Relaxed surfaces of HfS (P-6m2)

Miller indices refer to the conventional cell with roughly a = 3.4 Å, c = 3.4 Å. A slab's termination, or an adsorbate's site, needn't be the most stable one. Unless it was free, the lattice is the bulk crystal's, which may come from another functional.

A (0001) slab with S beyond the crystal's formula (Hf4S5), relaxed in r2SCAN+rVV10:
9
Lattice="3.3812 0 0 -1.6906 2.9282 0 0 0 28.7133" pbc="T T F"
S 0 1.952 7.602
Hf 0 0 9.118
S 0 1.952 10.938
Hf 0 0 12.639
S 0 1.952 14.357
Hf 0 0 16.074
S 0 1.952 17.775
Hf 0 0 19.596
S 0 1.952 21.111

A (0001) slab with Hf3 beyond the crystal's formula (Hf6S3), relaxed in r2SCAN+rVV10:
9
Lattice="3.3812 0 0 -1.6906 2.9282 0 0 0 32.1416" pbc="T T F"
Hf 1.691 0.976 8.535
Hf 0 0 10.839
S 0 1.952 12.629
Hf 0 0 14.348
S 0 1.952 16.059
Hf 0 0 17.771
S 0 1.952 19.49
Hf 0 0 21.316
Hf 0 1.952 23.651
